Relaxed point defects in ZnGaON (Pmc21)

Each is one defect in a periodic cell, named by the atoms that it adds and removes. Nearby atoms may have rearranged, and its site needn't be the most stable one. Unless it was free, the lattice is the bulk crystal's, which may come from another functional.

One O vacancy (Ga16N16O15Zn16, charge +2), loosely relaxed in r2SCAN:
63
Lattice="-6.406 5.5924 5.1996 -6.406 5.5924 -5.1996 -6.406 -5.5924 5.1996" pbc="T T T"
O -8.012 3.659 -3.329
O -4.806 3.653 -3.34
Zn -6.395 4.713 -2.606
Zn -9.562 4.77 -2.565
O -11.212 1.946 -0.731
O -8.022 1.93 -0.734
O -4.805 1.938 -0.732
O -11.212 7.536 -0.745
N -6.413 4.545 -0.642
N -9.593 4.594 -0.616
Ga -8.023 3.724 -0.06
Ga -4.807 3.744 -0.056
Ga -11.211 3.79 -0.129
Ga -11.212 9.342 -0.073
Zn -9.591 0.839 -0.029
Zn -6.425 0.892 -0.014
Zn -3.187 0.892 -0.012
Zn -12.776 6.462 0.015
Zn -9.648 6.462 0.015
O -11.211 3.671 1.824
O -8.008 -1.934 1.87
O -4.806 -1.904 1.92
O -14.409 3.652 1.872
O -8.015 3.653 1.872
O -4.805 3.657 1.869
N -12.826 1.008 1.985
N -9.594 1.008 1.986
N -6.41 1.019 1.954
N -3.201 1.02 1.957
N -12.815 6.613 1.983
N -9.608 6.614 1.983
Ga -11.21 1.84 2.181
Ga -4.806 1.839 2.52
Ga -14.429 1.854 2.536
Ga -7.991 1.855 2.537
Ga -11.212 7.438 2.534
Ga -14.404 7.451 2.537
Zn -9.623 -0.88 2.595
Zn -6.454 -0.823 2.635
Zn -16.02 4.728 2.609
Zn -12.814 4.739 2.583
Zn -9.609 4.74 2.585
Zn -6.402 4.728 2.607
O -7.997 -3.664 4.465
O -14.406 1.936 4.47
O -8.018 1.936 4.47
N -9.604 -1.049 4.56
N -6.422 -0.999 4.583
N -16.011 4.569 4.573
N -12.818 4.553 4.559
N -9.603 4.553 4.56
N -6.413 4.57 4.571
Ga -7.991 -1.87 5.14
Ga -14.425 3.74 5.15
Ga -7.997 3.74 5.149
Zn -6.426 -4.753 5.17
Zn -13.059 0.709 5.291
Zn -9.363 0.707 5.293
Ga -11.212 4.067 5.286
N -12.812 1.03 7.171
N -9.61 1.03 7.173
Ga -14.424 1.858 7.736
Ga -11.211 1.852 7.724

One O vacancy (Ga16N16O15Zn16, charge +1, atomic moments summing to 0.6 μB), relaxed in r2SCAN:
63
Lattice="-6.406 5.5924 5.1996 -6.406 5.5924 -5.1996 -6.406 -5.5924 5.1996" pbc="T T T"
O -8.008 3.657 -3.334
O -4.805 3.656 -3.336
Zn -9.605 4.743 -2.596
Zn -6.404 4.73 -2.605
O -11.211 1.945 -0.738
O -8.01 1.935 -0.731
O -4.805 1.941 -0.732
O -11.212 7.542 -0.738
N -9.604 4.581 -0.63
N -6.405 4.571 -0.635
Ga -8.014 3.745 -0.069
Ga -4.806 3.749 -0.061
Ga -11.211 3.764 -0.089
Ga -11.211 9.352 -0.07
Zn -12.807 0.867 0.005
Zn -9.615 0.867 0.006
Zn -6.401 0.853 -0.006
Zn -3.209 0.853 -0.005
Zn -9.628 6.45 0.006
Zn -12.797 6.45 0.006
O -11.211 3.671 1.847
O -8.01 -1.936 1.865
O -4.805 -1.936 1.871
O -14.418 3.654 1.865
O -8.006 3.655 1.865
O -4.804 3.654 1.87
N -12.813 1.028 2
N -9.611 1.028 2
N -6.407 1.014 1.961
N -3.204 1.015 1.962
N -12.814 6.613 1.976
N -9.608 6.614 1.976
Ga -14.43 1.85 2.532
Ga -4.806 1.837 2.526
Ga -11.212 1.87 2.487
Ga -7.992 1.85 2.531
Ga -14.408 7.444 2.534
Ga -11.212 7.437 2.532
Zn -9.613 -0.863 2.595
Zn -6.412 -0.85 2.603
Zn -16.016 4.737 2.603
Zn -12.815 4.74 2.59
Zn -9.607 4.741 2.591
Zn -6.405 4.736 2.602
O -8.008 -3.656 4.47
O -14.415 1.942 4.468
O -8.01 1.942 4.467
N -9.613 -1.02 4.565
N -6.412 -1.011 4.569
N -12.811 4.547 4.56
N -9.61 4.547 4.562
N -16.015 4.591 4.576
N -6.407 4.592 4.576
Ga -8.002 -1.846 5.131
Ga -14.425 3.752 5.136
Ga -11.211 3.775 5.149
Ga -7.996 3.751 5.137
Zn -12.915 0.806 5.228
Zn -9.51 0.806 5.229
N -12.812 1.027 7.163
N -9.612 1.028 7.164
Ga -11.213 1.849 7.73
Ga -14.42 1.852 7.735

One N vacancy (Ga16N15O16Zn16, charge +3), relaxed in r2SCAN:
63
Lattice="-6.406 5.5924 5.1996 -6.406 5.5924 -5.1996 -6.406 -5.5924 5.1996" pbc="T T T"
O -8.036 3.635 -3.34
O -4.772 3.635 -3.341
Zn -9.614 4.719 -2.577
Zn -6.403 4.299 -2.527
O -11.2 7.532 -0.751
O -11.207 1.95 -0.733
O -8.009 1.955 -0.732
O -4.8 1.955 -0.732
N -9.613 4.578 -0.619
N -6.405 4.599 -0.646
Ga -11.218 3.766 -0.085
Ga -8.024 3.756 -0.061
Ga -4.785 3.756 -0.061
Ga -11.185 9.328 -0.071
Zn -9.602 0.856 -0.044
Zn -6.404 0.873 -0.029
Zn -3.206 0.856 -0.044
Zn -9.651 6.424 0.029
Zn -12.811 6.452 0.007
O -8.007 -1.924 1.874
O -4.802 -1.926 1.874
N -9.582 0.983 1.938
N -6.404 0.978 1.937
N -3.226 0.983 1.938
O -14.367 3.635 1.864
O -11.254 3.634 1.864
O -8.003 3.637 1.866
O -4.807 3.636 1.867
N -12.81 6.632 1.969
N -9.599 6.615 1.97
Ga -7.946 1.824 2.525
Ga -4.862 1.824 2.525
Ga -14.426 7.396 2.544
Ga -11.195 7.398 2.544
Zn -9.6 -0.873 2.623
Zn -6.404 -0.863 2.615
Zn -6.405 4.686 2.592
Zn -12.81 4.777 2.616
Zn -9.559 4.778 2.602
Ga -14.818 2.082 2.708
Ga -10.803 2.081 2.707
O -8.017 1.939 4.449
O -8.007 -3.643 4.467
O -14.395 1.955 4.487
O -11.229 1.953 4.486
N -9.601 -1.016 4.581
N -6.403 -1.006 4.576
N -16.006 4.564 4.554
N -12.81 4.591 4.564
N -9.615 4.563 4.554
N -6.404 4.557 4.627
Zn -6.404 -4.734 4.708
Ga -7.994 -1.826 5.114
Ga -8.029 3.735 5.129
Zn -12.811 0.845 5.242
Zn -9.563 0.83 5.228
Ga -14.395 3.81 5.167
Ga -11.226 3.807 5.168
N -12.811 1.003 7.222
N -9.616 1.022 7.17
Ga -14.424 1.872 7.695
Ga -11.197 1.869 7.696
Zn -9.657 -0.815 7.801

One N vacancy (Ga16N15O16Zn16, charge +1), loosely relaxed in r2SCAN:
63
Lattice="-6.406 5.5924 5.1996 -6.406 5.5924 -5.1996 -6.406 -5.5924 5.1996" pbc="T T T"
O -7.999 3.666 -3.329
O -4.81 3.665 -3.33
Zn -6.405 4.663 -2.617
O -11.229 1.943 -0.704
O -8.007 1.955 -0.729
O -4.803 1.954 -0.73
N -6.404 4.608 -0.666
O -11.204 7.549 -0.74
N -9.61 4.583 -0.621
Ga -11.214 3.773 -0.067
Ga -8.005 3.767 -0.072
Ga -4.803 3.766 -0.073
Ga -11.189 9.347 -0.067
Zn -9.597 0.85 -0.01
Zn -6.405 0.86 0.004
Zn -3.212 0.851 -0.009
Zn -9.606 6.46 -0.003
O -8.009 -1.95 1.858
O -4.801 -1.95 1.858
O -14.377 3.619 1.863
O -11.244 3.618 1.864
O -7.997 3.654 1.864
O -4.813 3.655 1.863
N -9.654 1.005 1.965
N -6.405 1.021 1.975
N -3.154 1.006 1.965
N -12.81 6.621 1.963
N -9.609 6.609 1.973
Ga -14.342 1.816 2.517
Ga -11.278 1.814 2.517
Ga -8.026 1.843 2.528
Ga -4.784 1.844 2.527
Ga -14.411 7.427 2.537
Ga -11.208 7.428 2.537
Zn -9.591 -0.866 2.608
Zn -6.405 -0.857 2.593
Zn -3.217 -0.865 2.608
Zn -9.616 4.725 2.591
Zn -6.405 4.73 2.641
Zn -12.811 4.755 2.602
O -14.382 1.932 4.442
O -11.24 1.931 4.441
O -7.986 -3.65 4.495
O -8.013 1.957 4.46
N -9.604 -1.009 4.578
N -6.404 -1.005 4.563
N -16.004 4.573 4.56
N -12.81 4.586 4.568
N -9.616 4.574 4.56
N -6.404 4.602 4.645
Ga -8 -1.82 5.131
Ga -14.402 3.751 5.118
Ga -11.218 3.751 5.118
Ga -8.026 3.754 5.132
Zn -6.404 -4.706 5.156
Zn -12.811 0.858 5.242
Zn -9.61 0.867 5.197
Zn -6.405 0.868 5.189
N -12.81 1.006 7.203
N -9.604 1.017 7.173
Ga -14.414 1.839 7.738
Ga -11.206 1.839 7.737
Zn -9.6 -0.867 7.79

One N vacancy (Ga16N15O16Zn16, charge -1), loosely relaxed in r2SCAN:
63
Lattice="-6.406 5.5924 5.1996 -6.406 5.5924 -5.1996 -6.406 -5.5924 5.1996" pbc="T T T"
O -8.033 3.639 -3.338
O -4.899 3.722 -3.286
Zn -6.569 4.924 -2.561
O -11.075 2.014 -0.876
O -7.992 1.957 -0.754
O -4.808 1.943 -0.716
O -11.24 7.574 -0.698
N -9.599 4.615 -0.625
N -6.382 4.569 -0.61
Ga -11.199 3.765 -0.095
Ga -8.001 3.77 -0.073
Zn -9.598 0.877 -0.007
Zn -6.404 0.858 0.007
Zn -3.2 0.85 0.002
Ga -4.792 3.751 -0.043
Zn -12.818 6.443 0.014
Ga -11.225 9.394 -0.032
Zn -9.637 6.467 0.055
Zn -12.587 0.928 0.156
O -11.185 3.688 1.844
O -8.01 -1.933 1.901
O -14.358 3.485 1.912
O -7.997 3.672 1.871
O -4.808 3.668 1.897
N -9.532 0.989 1.976
N -6.404 1.024 1.981
N -3.282 1.001 1.958
N -12.807 6.591 1.985
N -9.622 6.654 2.029
Ga -11.277 1.753 2.207
Ga -7.989 1.863 2.549
Ga -14.417 7.418 2.509
Zn -9.618 -0.866 2.625
Zn -6.404 -0.859 2.597
Zn -3.239 -0.87 2.588
Ga -4.823 1.86 2.56
Zn -15.96 4.684 2.589
Zn -12.829 4.692 2.591
Zn -9.613 4.749 2.597
Zn -6.398 4.778 2.628
Ga -11.238 7.473 2.556
Ga -14.4 1.558 2.661
O -11.251 1.911 4.29
O -7.929 -3.708 4.511
O -7.988 1.973 4.477
N -9.575 -1.068 4.595
N -6.412 -1.021 4.574
O -14.491 1.974 4.598
N -16.026 4.595 4.572
N -12.828 4.581 4.568
N -9.617 4.565 4.558
N -6.412 4.659 4.618
Ga -11.225 3.705 5.043
Zn -12.832 0.882 5.147
Zn -9.629 0.854 5.107
Ga -8.007 3.789 5.137
Ga -7.978 -1.907 5.183
Ga -14.429 3.777 5.16
O -11.222 3.634 6.99
N -12.804 1.026 7.132
N -9.578 0.965 7.094
Ga -11.175 1.824 7.643
Ga -14.386 1.84 7.759

One N vacancy (Ga16N15O16Zn16, charge +2, atomic moments summing to 0.6 μB), relaxed in r2SCAN:
63
Lattice="-6.406 5.5924 5.1996 -6.406 5.5924 -5.1996 -6.406 -5.5924 5.1996" pbc="T T T"
O -8.018 3.646 -3.333
O -4.792 3.646 -3.334
Zn -6.404 4.482 -2.569
Zn -9.62 4.721 -2.587
O -11.21 1.952 -0.723
O -8.006 1.957 -0.729
O -4.803 1.956 -0.729
O -11.199 7.539 -0.741
N -9.61 4.584 -0.622
N -6.404 4.607 -0.647
Ga -11.214 3.775 -0.076
Ga -8.017 3.762 -0.064
Ga -4.792 3.761 -0.064
Ga -11.183 9.334 -0.067
Zn -9.596 0.855 -0.02
Zn -6.405 0.868 0
Zn -3.212 0.855 -0.021
Zn -9.62 6.448 0.007
O -8.008 -1.936 1.862
O -4.802 -1.937 1.863
O -14.375 3.63 1.863
O -11.247 3.629 1.864
O -8.002 3.648 1.867
O -4.807 3.648 1.867
N -9.622 0.993 1.956
N -6.404 1.009 1.968
N -3.186 0.993 1.955
N -12.81 6.625 1.966
N -9.606 6.607 1.969
Ga -7.996 1.838 2.532
Ga -4.812 1.838 2.532
Ga -14.417 7.408 2.543
Ga -11.202 7.409 2.543
Zn -9.595 -0.871 2.613
Zn -6.405 -0.858 2.603
Ga -14.524 1.914 2.601
Ga -11.097 1.914 2.601
Zn -9.597 4.743 2.599
Zn -6.405 4.702 2.61
Zn -12.81 4.768 2.61
O -8.005 -3.64 4.477
O -14.387 1.947 4.477
O -11.236 1.946 4.477
O -8.016 1.946 4.458
N -9.604 -1.009 4.578
N -6.404 -1.005 4.569
N -16.009 4.576 4.561
N -12.81 4.594 4.567
N -9.612 4.576 4.56
N -6.405 4.57 4.636
Zn -6.404 -4.719 4.852
Ga -7.999 -1.817 5.124
Ga -8.032 3.742 5.133
Ga -14.401 3.786 5.139
Ga -11.219 3.786 5.139
Zn -9.595 0.855 5.206
Zn -6.405 0.866 5.198
Zn -12.811 0.856 5.254
N -12.81 1.005 7.227
N -9.608 1.015 7.169
Ga -14.425 1.858 7.71
Ga -11.196 1.857 7.711
Zn -9.618 -0.849 7.799

One Zn vacancy (Ga16N16O16Zn15, charge -2), relaxed in r2SCAN:
63
Lattice="-6.406 5.5924 5.1996 -6.406 5.5924 -5.1996 -6.406 -5.5924 5.1996" pbc="T T T"
O -8.031 3.625 -3.325
O -4.781 3.625 -3.325
Zn -6.404 4.74 -2.651
Zn -9.604 4.739 -2.594
O -11.071 2.025 -0.79
O -7.998 1.929 -0.728
O -4.809 1.928 -0.726
O -11.174 7.499 -0.725
N -6.402 4.55 -0.644
N -9.594 4.595 -0.622
Ga -11.205 3.738 -0.082
Ga -8.003 3.747 -0.075
Ga -4.799 3.747 -0.075
Ga -11.228 9.356 -0.071
Zn -9.7 0.863 0.001
Zn -6.405 0.862 0.008
Zn -3.106 0.863 0.001
Zn -12.809 6.468 -0.001
Zn -9.586 6.455 0.01
O -8.002 -1.935 1.862
O -4.809 -1.936 1.862
O -8.015 3.649 1.856
O -4.792 3.647 1.856
O -14.418 3.656 1.862
O -11.202 3.655 1.862
N -9.6 1.018 1.974
N -6.403 1.024 1.982
N -3.205 1.019 1.974
N -12.809 6.605 1.979
N -9.599 6.597 1.976
N -12.809 0.996 2.062
Ga -14.381 1.815 2.499
Ga -11.237 1.814 2.499
Ga -4.797 1.849 2.544
Ga -8.009 1.851 2.543
Ga -14.422 7.416 2.543
Ga -11.197 7.417 2.544
Zn -9.611 -0.853 2.606
Zn -6.405 -0.856 2.606
Zn -16.018 4.727 2.606
Zn -12.81 4.72 2.593
Zn -9.602 4.727 2.607
Zn -6.404 4.795 2.667
O -8.139 -3.569 4.411
O -8.037 1.907 4.474
O -14.43 1.962 4.475
O -11.188 1.961 4.476
N -6.403 4.433 4.534
N -9.614 -0.998 4.577
N -6.401 -1.001 4.577
N -16.014 4.576 4.58
N -12.808 4.581 4.572
N -9.602 4.575 4.58
Ga -8.002 -1.855 5.117
Zn -12.81 0.857 5.138
Ga -14.415 3.758 5.132
Ga -11.202 3.758 5.133
Ga -7.983 3.763 5.129
Zn -9.623 0.861 5.208
N -12.809 1.027 7.122
N -9.614 1.004 7.174
Ga -14.397 1.831 7.763
Ga -11.222 1.83 7.762

One Zn vacancy (Ga16N16O16Zn15, charge -1, atomic moments summing to 0.7 μB), relaxed in r2SCAN:
63
Lattice="-6.406 5.5924 5.1996 -6.406 5.5924 -5.1996 -6.406 -5.5924 5.1996" pbc="T T T"
O -8.025 3.631 -3.322
O -4.783 3.632 -3.322
Zn -9.615 4.736 -2.589
Zn -6.404 4.687 -2.607
O -11.077 2.012 -0.775
O -7.991 1.944 -0.728
O -4.815 1.943 -0.727
O -11.193 7.53 -0.731
N -9.6 4.601 -0.618
N -6.402 4.561 -0.625
Ga -11.21 3.738 -0.09
Ga -8.009 3.754 -0.066
Ga -4.795 3.754 -0.066
Zn -9.668 0.872 -0.011
Zn -6.404 0.864 0.004
Zn -3.136 0.872 -0.01
Zn -9.59 6.463 0.003
Ga -11.174 9.346 -0.044
O -8.005 -1.94 1.854
O -4.804 -1.939 1.854
O -14.41 3.641 1.857
O -11.211 3.641 1.857
O -8.004 3.66 1.872
O -4.805 3.658 1.872
N -9.592 1.012 1.966
N -6.403 1.021 1.977
N -3.213 1.012 1.967
N -12.809 6.609 1.972
N -9.601 6.605 1.968
N -12.809 0.948 2.089
Ga -14.407 1.819 2.489
Ga -11.21 1.819 2.489
Ga -8.003 1.849 2.532
Ga -4.803 1.848 2.532
Ga -14.419 7.413 2.546
Ga -11.2 7.415 2.547
Zn -9.597 -0.856 2.611
Zn -6.405 -0.859 2.597
Zn -12.81 4.727 2.586
Zn -9.61 4.734 2.596
Zn -6.404 4.801 2.656
O -8.133 -3.58 4.425
O -14.411 1.954 4.449
O -11.206 1.953 4.449
O -8.02 1.939 4.468
N -6.403 4.387 4.538
N -9.61 -0.992 4.581
N -6.402 -1.001 4.567
N -16.002 4.581 4.57
N -12.808 4.587 4.561
N -9.616 4.583 4.57
Ga -7.999 -1.855 5.109
Ga -14.402 3.755 5.125
Ga -11.214 3.755 5.124
Zn -12.808 0.854 5.175
Zn -9.621 0.869 5.202
Zn -6.404 0.864 5.198
Ga -8.038 3.755 5.156
N -12.809 1.03 7.148
N -9.611 1.011 7.168
Zn -9.605 -0.86 7.796
Ga -14.403 1.839 7.771
Ga -11.214 1.839 7.77

One Ga vacancy (Ga15N16O16Zn16, charge -3), relaxed in r2SCAN:
63
Lattice="-6.406 5.5924 5.1996 -6.406 5.5924 -5.1996 -6.406 -5.5924 5.1996" pbc="T T T"
O -8.028 3.619 -3.347
O -4.805 3.626 -3.324
Zn -6.367 4.826 -2.572
O -7.992 1.945 -0.754
O -11.21 1.95 -0.787
O -4.805 1.93 -0.74
N -9.602 4.568 -0.659
O -11.21 7.528 -0.707
N -6.404 4.551 -0.613
Ga -8.014 3.743 -0.074
Ga -4.804 3.741 -0.069
Zn -6.424 0.854 0.018
Zn -3.186 0.853 0.017
Ga -11.211 3.734 -0.034
Zn -9.597 6.424 0.006
Ga -11.21 9.347 -0.048
Zn -12.767 0.856 0.057
Zn -9.653 0.857 0.057
O -11.21 3.869 1.792
O -7.986 -1.973 1.852
O -4.803 -1.908 1.878
N -12.888 0.975 1.937
N -9.533 0.971 1.938
O -14.438 3.658 1.854
O -7.984 3.658 1.854
O -4.803 3.658 1.864
N -6.374 1.044 1.98
N -3.234 1.043 1.98
N -12.819 6.604 1.974
N -9.601 6.603 1.974
Ga -14.381 1.814 2.507
Ga -8.041 1.812 2.507
Ga -14.419 7.42 2.524
Ga -11.21 7.411 2.523
Zn -9.638 -0.773 2.624
Zn -6.421 -0.843 2.576
Zn -3.184 -0.843 2.577
Ga -4.804 1.859 2.557
Zn -16.008 4.738 2.596
Zn -12.771 4.681 2.583
Zn -9.651 4.681 2.584
Zn -6.411 4.736 2.595
O -8.025 -3.648 4.445
N -6.412 -1.024 4.538
O -14.442 1.947 4.47
O -7.979 1.948 4.47
N -9.608 -1.042 4.586
N -16.027 4.562 4.554
N -12.818 4.587 4.573
N -9.602 4.586 4.573
N -6.392 4.562 4.553
O -11.211 1.92 4.766
Ga -7.997 -1.85 5.125
Zn -12.786 0.873 5.143
Zn -9.635 0.872 5.141
Ga -11.211 3.71 5.095
Ga -14.419 3.759 5.129
Ga -7.998 3.759 5.131
Zn -6.418 0.832 5.205
N -12.822 0.998 7.165
N -9.6 0.998 7.164
Ga -14.408 1.827 7.724
Ga -11.211 1.849 7.673

One Ga vacancy (Ga15N16O16Zn16, charge -2, atomic moments summing to 0.7 μB), relaxed in r2SCAN:
63
Lattice="-6.406 5.5924 5.1996 -6.406 5.5924 -5.1996 -6.406 -5.5924 5.1996" pbc="T T T"
O -8.015 3.634 -3.338
O -4.805 3.627 -3.327
Zn -6.368 4.764 -2.567
O -11.209 1.96 -0.781
O -8.002 1.947 -0.743
O -4.804 1.937 -0.735
N -9.602 4.578 -0.655
O -11.21 7.531 -0.717
N -6.404 4.559 -0.608
Ga -4.804 3.743 -0.059
Ga -8.016 3.752 -0.071
Ga -11.209 9.344 -0.055
Zn -12.755 0.876 -0.003
Zn -9.665 0.876 -0.003
Zn -6.417 0.856 0.007
Zn -3.193 0.855 0.007
Ga -11.21 3.755 -0.029
Zn -9.597 6.435 0.009
O -11.209 3.823 1.804
O -8.001 -1.96 1.862
O -4.804 -1.91 1.874
N -12.931 0.915 1.895
N -9.487 0.913 1.895
O -14.427 3.657 1.86
O -7.994 3.655 1.86
O -4.804 3.65 1.872
N -6.395 1.034 1.975
N -3.212 1.035 1.976
N -12.818 6.608 1.974
N -9.603 6.607 1.975
Ga -14.388 1.846 2.53
Ga -8.03 1.845 2.532
Ga -14.415 7.424 2.529
Ga -11.211 7.409 2.528
Zn -6.412 -0.852 2.582
Zn -3.196 -0.851 2.583
Zn -9.645 -0.831 2.633
Ga -4.805 1.848 2.551
Zn -16.009 4.738 2.599
Zn -12.757 4.691 2.586
Zn -9.663 4.69 2.587
Zn -6.411 4.737 2.599
O -8.013 -3.647 4.457
N -6.411 -1.014 4.543
O -14.428 1.953 4.467
O -7.993 1.954 4.468
N -9.608 -1.034 4.592
N -16.024 4.569 4.563
N -12.815 4.589 4.573
N -9.605 4.588 4.574
N -6.395 4.57 4.563
O -11.21 1.917 4.722
Ga -7.995 -1.842 5.128
Ga -11.211 3.706 5.089
Ga -14.413 3.766 5.133
Ga -8.005 3.766 5.134
Zn -6.417 0.842 5.206
Zn -12.776 0.874 5.163
Zn -9.645 0.873 5.163
N -12.822 1.003 7.175
N -9.6 1.004 7.175
Ga -14.412 1.831 7.729
Ga -11.211 1.856 7.672

One interstitial O atom (Ga16N16O17Zn16, charge -2), loosely relaxed in r2SCAN:
65
Lattice="-6.406 5.5924 5.1996 -6.406 5.5924 -5.1996 -6.406 -5.5924 5.1996" pbc="T T T"
O -8.006 3.67 -3.384
O -4.814 3.598 -3.319
Zn -6.415 4.728 -2.578
O -11.342 1.915 -0.857
O -7.862 1.917 -0.868
O -4.799 1.928 -0.751
N -9.603 4.747 -0.773
O -11.209 7.585 -0.746
N -6.453 4.523 -0.61
Zn -12.802 0.884 0.017
Zn -6.412 0.882 0.012
Zn -3.201 0.853 -0.049
Ga -11.066 3.698 -0.024
Ga -8.134 3.7 -0.03
Ga -4.842 3.731 -0.033
Zn -9.609 6.503 -0.008
Ga -11.198 9.38 -0.042
Zn -9.608 0.917 0.101
O -9.591 2.747 0.795
O -4.802 -1.92 1.819
O -7.997 -1.993 1.881
N -3.207 1.075 1.908
O -14.434 3.662 1.901
O -4.78 3.663 1.9
N -12.816 6.608 1.902
N -12.804 1.017 1.99
N -6.425 1.019 1.985
O -11.41 3.722 2.01
O -7.798 3.734 2.017
N -9.607 6.569 1.972
N -9.617 0.773 2.227
Zn -3.201 -0.813 2.508
Ga -14.41 1.85 2.528
Ga -11.154 1.858 2.49
Ga -8.08 1.868 2.476
Ga -4.819 1.851 2.524
Zn -9.604 4.631 2.524
Ga -14.403 7.448 2.467
Ga -11.223 7.378 2.52
Zn -6.396 -0.861 2.623
Zn -16.013 4.784 2.609
Zn -9.608 -1.049 2.725
Zn -12.892 4.794 2.655
Zn -6.317 4.8 2.661
O -8.008 -3.665 4.45
O -11.231 1.945 4.468
O -7.989 1.944 4.461
O -14.413 1.993 4.456
N -9.606 4.568 4.532
N -6.345 -1.073 4.589
N -16.012 4.641 4.597
N -12.827 4.603 4.616
N -6.384 4.606 4.621
N -9.603 -1.096 4.683
Zn -9.607 0.842 5.121
Zn -6.385 0.82 5.144
Ga -11.218 3.754 5.087
Ga -7.992 3.753 5.083
Ga -7.957 -1.862 5.167
Zn -12.831 0.821 5.151
Ga -14.42 3.788 5.157
N -12.802 1.022 7.108
N -9.608 1.038 7.11
Ga -14.399 1.787 7.721
Ga -11.214 1.859 7.673

One interstitial O atom (Ga16N16O17Zn16, charge -1, atomic moments summing to 0.8 μB), loosely relaxed in r2SCAN:
65
Lattice="-6.406 5.5924 5.1996 -6.406 5.5924 -5.1996 -6.406 -5.5924 5.1996" pbc="T T T"
O -8.009 3.673 -3.369
O -4.812 3.626 -3.325
Zn -6.425 4.735 -2.575
O -11.367 1.906 -0.87
O -7.846 1.907 -0.87
O -4.782 1.938 -0.738
N -9.606 4.664 -0.69
O -11.196 7.571 -0.746
N -6.454 4.527 -0.612
Ga -4.831 3.751 -0.061
Ga -11.21 9.364 -0.051
Zn -3.202 0.848 -0.017
Zn -12.818 0.872 0.009
Zn -9.608 0.878 -0.024
Zn -6.396 0.872 0.009
Ga -11.116 3.66 -0.015
Ga -8.096 3.661 -0.015
Zn -9.608 6.472 0
O -9.605 2.596 0.778
O -4.8 -1.919 1.831
O -7.996 -1.966 1.873
N -3.201 1.034 1.947
O -14.443 3.66 1.872
O -4.771 3.661 1.873
N -12.802 6.617 1.909
N -12.801 1.024 1.983
N -6.412 1.024 1.983
O -11.365 3.736 1.991
O -7.846 3.738 1.992
N -9.607 6.6 1.973
N -9.606 0.876 2.256
Ga -14.412 1.852 2.522
Ga -11.203 1.894 2.533
Ga -8.01 1.896 2.532
Ga -4.801 1.852 2.523
Ga -14.393 7.447 2.462
Ga -11.218 7.402 2.532
Zn -9.607 -1.016 2.642
Zn -6.383 -0.857 2.625
Zn -3.201 -0.844 2.569
Zn -9.606 4.695 2.56
Zn -16.012 4.773 2.605
Zn -12.883 4.795 2.635
Zn -6.329 4.797 2.637
O -8.026 -3.655 4.46
O -11.236 1.949 4.483
O -7.979 1.949 4.483
O -14.426 1.979 4.452
N -9.607 4.571 4.547
N -6.352 -1.066 4.588
N -9.606 -1.043 4.602
N -16.013 4.616 4.598
N -12.824 4.596 4.597
N -6.389 4.596 4.598
Ga -7.976 -1.843 5.137
Zn -9.608 0.86 5.148
Ga -14.409 3.771 5.147
Ga -11.217 3.764 5.104
Ga -7.997 3.764 5.104
Zn -12.853 0.819 5.16
Zn -6.363 0.819 5.16
N -12.818 1.026 7.109
N -9.606 1.035 7.126
Ga -14.402 1.81 7.731
Ga -11.225 1.856 7.661

One interstitial N atom (Ga16N17O16Zn16, charge +1, atomic moments summing to 1.5 μB), loosely relaxed in r2SCAN:
65
Lattice="-6.406 5.5924 5.1996 -6.406 5.5924 -5.1996 -6.406 -5.5924 5.1996" pbc="T T T"
O -4.842 3.612 -3.346
O -8.005 3.717 -3.299
Zn -9.607 4.771 -2.552
Zn -6.372 4.775 -2.591
O -11.194 1.98 -0.733
O -8.019 1.983 -0.736
O -4.813 1.962 -0.719
O -11.225 7.525 -0.733
N -9.608 4.605 -0.592
N -6.399 4.6 -0.634
Zn -9.606 0.795 -0.4
Ga -11.212 3.794 -0.058
Ga -8.002 3.795 -0.059
Ga -4.817 3.771 -0.062
Ga -11.21 9.332 -0.078
Zn -12.779 0.9 0.017
Zn -6.44 0.902 0.022
Zn -3.203 0.893 -0.002
Zn -12.79 6.447 0.033
Zn -9.607 6.48 0.016
N -9.58 0.435 1.572
O -7.962 -1.986 1.85
O -4.804 -1.876 1.9
O -14.4 3.654 1.857
O -4.814 3.655 1.856
O -11.263 3.776 1.885
O -7.954 3.778 1.885
N -3.203 1.023 1.966
N -12.804 1.06 1.987
N -6.413 1.063 1.992
N -12.831 6.637 1.985
N -9.607 6.648 1.984
N -9.61 1.539 2.247
Ga -14.438 1.851 2.537
Ga -4.778 1.852 2.539
Ga -14.406 7.497 2.512
Zn -6.435 -0.818 2.607
Zn -12.875 4.802 2.638
Zn -9.608 4.786 2.612
Zn -6.337 4.799 2.638
Ga -11.228 7.411 2.553
Zn -9.6 -1.191 2.665
Ga -11.415 2.075 2.675
Ga -7.803 2.078 2.678
O -7.998 -3.631 4.48
O -14.396 1.933 4.465
N -16.013 4.465 4.455
N -9.606 -0.983 4.59
N -6.408 -0.994 4.565
O -11.247 2.015 4.554
O -7.969 2.015 4.556
N -12.825 4.62 4.601
N -9.607 4.609 4.577
N -6.388 4.617 4.601
Ga -7.99 -1.823 5.14
Ga -14.408 3.741 5.119
Zn -12.83 0.857 5.233
Zn -9.608 0.909 5.194
Ga -11.212 3.843 5.187
Ga -8.001 3.844 5.188
N -12.787 1.042 7.186
N -9.607 1.056 7.187
Zn -9.607 -0.867 7.704
Ga -11.214 1.904 7.713
Ga -14.391 1.815 7.752
